Relaxed structures: Im-3m Li(111) on C2/m Pt3Si(11-1)

4 cells of Li(111) on 3 of Pt3Si(11-1), with [1-10] along [011]; the film is strained by −0.8% and −3.4% in the plane and +1.3% along its normal. The learned potential PET-MAD placed the film on the substrate, for up to three pairs of terminations. DFT then relaxed up to 6 Å on each side of the interface, with the rest of the substrate held and the rest of the film rigid, and the same atoms of each slab alone.

The interface (Li48Pt54Si18), relaxed in r2SCAN+rVV10:
120
Lattice="8.1738 4.8663 0 -8.2945 4.8663 0 0 0 38.4" pbc="T T F"
Pt 0.743 0.55 7.588
Pt -2.062 5.416 7.588
Pt 3.427 5.416 7.588
Si -1.492 1.022 7.722
Si -4.297 5.888 7.722
Si 1.193 5.888 7.722
Pt -0.17 3.171 7.911
Pt 5.319 3.171 7.911
Pt 2.514 8.038 7.911
Pt -2.956 2.888 8.061
Pt 2.534 2.888 8.061
Pt -0.271 7.754 8.061
Pt -5.622 5.319 9.587
Pt -0.133 5.319 9.587
Pt 5.357 5.319 9.587
Si 1.076 2.346 9.909
Si -1.729 7.213 9.909
Si 3.76 7.213 9.909
Pt -0.077 0.145 10.142
Pt -2.882 5.011 10.142
Pt 2.607 5.011 10.142
Pt -1.321 2.687 10.404
Pt 4.169 2.687 10.404
Pt 1.364 7.553 10.404
Pt -4.73 3.845 11.846
Pt 0.76 3.845 11.846
Pt 6.249 3.845 11.846
Pt 2.315 1.568 12.098
Si -7.109 4.335 12.095
Si -1.62 4.335 12.095
Si 3.87 4.335 12.095
Pt -0.49 6.434 12.098
Pt 4.999 6.434 12.098
Pt -0.464 1.307 12.667
Pt -3.269 6.173 12.667
Pt 2.221 6.173 12.667
Pt -2.805 3.602 13.952
Pt 2.685 3.602 13.952
Pt -0.12 8.469 13.952
Pt -0.093 3.403 14.447
Si 0.916 5.566 14.438
Pt -5.561 3.313 14.472
Pt 5.342 3.354 14.541
Si 6.54 5.442 14.545
Pt 1.581 1.024 14.61
Si -4.324 5.408 14.62
Pt 4.202 5.92 14.739
Pt -1.39 5.973 14.787
Pt -1.816 2.36 16.313
Pt 0.796 7.059 16.265
Pt 3.417 2.157 16.365
Si 0.862 2.372 16.441
Pt 1.866 4.491 16.417
Pt 7.958 4.861 16.462
Si -4.251 2.595 16.562
Si -1.675 7.642 16.56
Pt -3.1 4.841 16.729
Pt -5.839 4.331 16.999
Pt 5.204 4.739 17.046
Pt -0.889 6.158 18.207
Si -1.357 3.862 18.274
Pt 3.053 6.065 18.279
Si 3.036 3.629 18.435
Pt -3.218 7.396 18.642
Pt 0.137 1.862 18.658
Pt -2.577 1.945 19.001
Si -7.074 4.46 19.047
Li -4.688 3.479 19.053
Pt 7.116 4.26 19.092
Pt 0.947 4.469 19.133
Pt -5.457 6.1 19.128
Pt -2.938 4.935 19.818
Pt 1.117 7.178 19.921
Li 4.841 4.636 19.972
Li -1.508 7.011 20.558
Li 1.543 2.651 20.691
Li -1.06 3.415 20.672
Li 2.688 5.397 20.802
Li -1.175 1.052 20.91
Li -3.703 2.502 21.247
Li -5.448 4.629 21.174
Li -4.109 7.017 21.206
Li 0.065 8.853 21.544
Li 0.196 5.271 21.557
Li -2.739 4.858 22.46
Li 1.722 7.176 22.66
Li 5.521 4.519 22.902
Li 1.33 1.832 23.151
Li 2.701 4.43 23.597
Li -1.431 2.316 23.689
Li -1.175 6.976 23.805
Li -5.258 4.516 24.03
Li 0.071 4.555 24.697
Li 4.082 6.839 24.654
Li -4.04 7.041 24.654
Li -0.05 9.465 24.684
Li 1.44 2.136 25.888
Li -2.708 4.569 25.888
Li 5.526 4.569 25.888
Li 1.379 7.002 25.888
Li -1.321 2.142 26.777
Li -5.469 4.575 26.777
Li 2.766 4.575 26.777
Li -1.382 7.009 26.777
Li 0.007 4.58 27.905
Li -4.141 7.014 27.905
Li 4.094 7.014 27.905
Li -0.054 9.447 27.905
Li 1.401 2.152 28.936
Li -2.747 4.585 28.936
Li 5.488 4.585 28.936
Li 1.34 7.018 28.936
Li -1.362 2.159 29.635
Li -5.509 4.592 29.635
Li 2.725 4.592 29.635
Li -1.422 7.025 29.635
Li -0.037 4.601 30.985
Li -4.185 7.034 30.985
Li 4.049 7.034 30.985
Li -0.098 9.467 30.985

The strained slab of Im-3m Li(111) alone (Li48), relaxed in r2SCAN+rVV10:
48
Lattice="8.1738 4.8663 0 -8.2945 4.8663 0 0 0 25.6" pbc="T T F"
Li 1.615 2.074 7.04
Li -2.561 4.527 7.04
Li 5.671 4.474 7.037
Li 1.528 6.935 7.037
Li -1.184 2.075 8.296
Li -5.325 4.509 8.327
Li 2.911 4.524 8.331
Li -1.227 6.949 8.337
Li 0.151 4.511 9.036
Li -3.991 6.956 9.035
Li 4.244 6.96 9.048
Li 0.093 9.395 9.043
Li 1.555 2.098 10.156
Li -2.598 4.534 10.157
Li 5.633 4.527 10.156
Li 1.485 6.958 10.157
Li -1.216 2.109 11.244
Li -5.369 4.538 11.258
Li 2.869 4.542 11.263
Li -1.281 6.977 11.264
Li 0.102 4.553 12.189
Li -4.045 6.983 12.188
Li 4.194 6.986 12.192
Li 0.042 9.421 12.191
Li 1.494 2.128 13.33
Li -2.653 4.561 13.33
Li 5.581 4.561 13.33
Li 1.434 6.995 13.33
Li -1.267 2.135 14.218
Li -5.414 4.568 14.218
Li 2.82 4.568 14.218
Li -1.327 7.001 14.218
Li 0.062 4.573 15.347
Li -4.086 7.006 15.347
Li 4.149 7.006 15.347
Li 0.001 9.439 15.347
Li 1.456 2.144 16.378
Li -2.692 4.577 16.378
Li 5.542 4.577 16.378
Li 1.395 7.01 16.378
Li -1.307 2.151 17.076
Li -5.454 4.584 17.076
Li 2.78 4.584 17.076
Li -1.367 7.017 17.076
Li 0.017 4.593 18.426
Li -4.13 7.026 18.426
Li 4.104 7.026 18.426
Li -0.043 9.459 18.426

The interface (Li48Pt54Si18), relaxed in r2SCAN+rVV10:
120
Lattice="8.1738 4.8663 0 -8.2945 4.8663 0 0 0 38.4" pbc="T T F"
Pt -5.991 5.303 7.434
Pt -0.501 5.303 7.434
Pt 4.988 5.303 7.434
Si 1.186 2.482 7.7
Pt -3.191 4.627 7.653
Pt 2.299 4.627 7.653
Si -1.619 7.348 7.7
Si 3.87 7.348 7.7
Pt -0.506 9.493 7.653
Pt -1.231 2.485 7.89
Pt -4.036 7.351 7.89
Pt 1.454 7.352 7.89
Si -7.232 4.311 9.502
Si -1.742 4.311 9.502
Si 3.747 4.311 9.502
Pt -4.893 3.842 9.666
Pt 0.596 3.842 9.666
Pt 6.086 3.842 9.666
Pt 2.306 1.595 9.836
Pt -0.499 6.461 9.836
Pt 4.991 6.461 9.836
Pt -0.474 1.266 10.339
Pt -3.279 6.133 10.339
Pt 2.21 6.133 10.339
Pt -2.763 3.638 11.582
Pt 2.727 3.638 11.582
Pt -0.078 8.504 11.582
Pt -5.592 3.337 12.199
Pt -0.103 3.337 12.199
Pt 5.387 3.337 12.199
Si -4.38 5.447 12.276
Si 1.109 5.447 12.276
Si 6.599 5.447 12.276
Pt 1.542 1.043 12.391
Pt -1.263 5.91 12.391
Pt 4.226 5.91 12.391
Pt -1.891 2.229 14.019
Pt 3.599 2.229 14.019
Pt 0.794 7.096 14.019
Si -4.263 2.692 14.134
Si 1.226 2.692 14.134
Si -1.579 7.558 14.134
Pt -3.046 4.803 14.181
Pt 2.459 4.812 14.17
Pt 7.931 4.81 14.183
Pt -5.863 4.478 14.805
Pt -0.365 4.486 14.78
Pt 5.112 4.481 14.826
Pt 0.132 1.996 16.07
Pt -2.674 6.822 16.089
Pt 2.817 6.856 16.096
Pt -2.651 1.656 16.604
Pt -5.461 6.486 16.596
Pt 0.023 6.485 16.567
Pt -3.72 4.233 16.746
Pt 1.838 4.254 16.707
Pt -1.077 9.075 16.726
Si -1.408 3.806 16.813
Si 1.264 8.649 16.845
Si 4.122 3.735 16.892
Pt 0.758 0.717 18.515
Si 1.194 5.703 18.536
Si -4.354 5.637 18.598
Pt -1.968 5.588 18.637
Pt 3.606 5.615 18.593
Si 6.518 5.583 18.578
Pt 0.081 3.523 18.65
Pt -5.446 3.461 18.778
Pt 5.498 3.419 18.882
Pt -0.043 7.601 19.103
Pt 2.655 2.636 19.192
Pt -2.648 2.743 19.248
Li -0.417 2.06 20.482
Li -6.111 5.228 20.524
Li 2.332 4.677 20.59
Li -0.473 4.818 20.644
Li 5.112 5.175 20.819
Li -1.696 6.936 20.813
Li -0.546 9.361 20.772
Li -3.295 4.66 20.885
Li 3.602 7.207 20.877
Li 4.163 2.596 21.123
Li 1.078 7.365 21.422
Li 1.541 2.666 21.978
Li -2.046 2.67 22.455
Li -5.674 5.055 23.207
Li -1.709 7.996 23.236
Li 2.61 5.274 23.266
Li -0.274 5.131 23.609
Li -0.207 0.709 23.738
Li -4.398 2.803 24.017
Li 3.808 2.778 24.033
Li -2.966 5.3 24.612
Li 0.917 7.713 24.79
Li 5.203 5.3 24.871
Li 1.027 2.917 24.978
Li -1.739 2.889 26.066
Li -5.886 5.322 26.066
Li 2.348 5.322 26.066
Li -1.799 7.755 26.066
Li -0.353 0.462 26.954
Li -4.5 2.896 26.954
Li 3.734 2.896 26.954
Li -0.413 5.329 26.954
Li 0.976 2.901 28.083
Li -3.171 5.334 28.083
Li 5.063 5.334 28.083
Li 0.915 7.767 28.083
Li -1.778 2.905 29.114
Li -5.925 5.338 29.114
Li 2.309 5.338 29.114
Li -1.838 7.771 29.114
Li -0.393 0.479 29.812
Li -4.54 2.912 29.812
Li 3.694 2.912 29.812
Li -0.453 5.345 29.812
Li 0.931 2.921 31.163
Li -3.216 5.354 31.163
Li 5.018 5.354 31.163
Li 0.871 7.787 31.163
